Relaxed structures: In0.125Ga0.875As/Al0.25Ga0.75As0.5625Sb0.4375 on GaAs(001)

Each layer is strained to the substrate's lattice, and an alloy is one quasirandom cell.

A superlattice of the two layers (Al7As39Ga37In4Sb9), relaxed in r2SCAN:
96
Lattice="7.9917 0 0 0 7.9917 0 0 0 35.3967" pbc="T T T"
Ga 3.966 7.975 0.635
In 0.034 0.065 0.69
Ga 0.001 3.969 0.726
Ga 3.994 4.015 0.673
As 5.982 4.076 2.089
As 5.889 7.9 2.119
As 2.105 0.013 2.229
As 2.01 3.986 2.151
Ga 2.038 2.016 3.633
In 5.963 2 3.621
Ga 2.01 5.979 3.606
Ga 5.978 5.984 3.604
As 7.989 5.995 5.028
As 0.09 1.994 5.105
As 3.994 5.981 5.051
As 3.91 2.002 5.166
Ga 0.012 4.009 6.491
Ga 3.982 4.017 6.505
Ga 0.014 7.976 6.495
Ga 3.978 7.963 6.511
As 2.007 4.011 7.919
As 5.982 3.997 7.899
As 1.993 7.976 7.938
As 5.994 7.988 7.918
Ga 2.011 2.008 9.335
Ga 5.977 2.01 9.338
Ga 2.008 5.984 9.337
Ga 5.975 5.98 9.337
As 0.001 2.078 10.721
As 0.009 5.916 10.696
As 3.99 1.988 10.8
As 3.976 5.998 10.779
Ga 0.029 4.015 12.197
Ga 3.97 4.006 12.207
In 0.016 7.976 12.243
Ga 3.977 7.974 12.24
As 5.999 4.082 13.558
As 1.996 3.997 13.683
As 5.897 7.893 13.717
As 2.089 7.991 13.793
In 5.997 2.05 15.141
Ga 5.974 5.928 15.14
Ga 2.013 2.026 15.164
Ga 2.019 5.965 15.171
As 4.01 5.94 16.611
As 7.98 5.963 16.571
As 0.092 2.018 16.67
As 3.92 2.037 16.666
Al 4.06 7.984 17.973
Al 7.924 7.963 17.993
Ga 0.031 4.017 18.091
Ga 3.974 3.991 18.107
As 5.982 0.015 19.462
As 5.995 3.984 19.482
As 2.007 3.99 19.573
Sb 2.008 7.977 19.557
Ga 5.996 2.002 20.934
Ga 5.946 5.994 20.869
Al 1.995 2.083 21.101
Ga 2.091 5.898 21.066
As 4.051 2.012 22.436
As 4.083 5.978 22.448
As 7.935 2.011 22.452
Sb 7.947 5.982 22.514
Al 4.101 0.005 23.854
Ga 4.096 3.991 23.881
Ga 7.896 0.121 23.993
Ga 7.878 3.876 24.007
As 5.948 3.954 25.449
Sb 2.034 0.044 25.463
As 5.951 0.036 25.452
Sb 2.026 3.954 25.469
Ga 5.986 5.974 26.816
Ga 5.917 2.013 26.93
Ga 1.976 5.998 27.028
Ga 2.114 1.995 27.151
As 4.084 2.008 28.541
Sb 4.051 5.992 28.535
Sb 7.943 2.007 28.569
Sb 7.91 5.979 28.565
Al 4.124 0.121 30.052
Ga 4.033 3.897 30.077
Ga 7.967 3.99 30.238
Al 7.833 7.99 30.199
Sb 2.031 0.05 31.594
As 2.065 3.935 31.552
As 5.932 3.967 31.618
As 5.925 0.05 31.691
Ga 2.15 5.881 32.998
Ga 5.855 5.975 33.019
Ga 5.956 2.044 33.148
Al 2.014 2.116 33.188
Sb 0.022 5.906 34.436
As 7.976 2.127 34.54
As 3.992 2.022 34.641
As 3.98 5.973 34.587
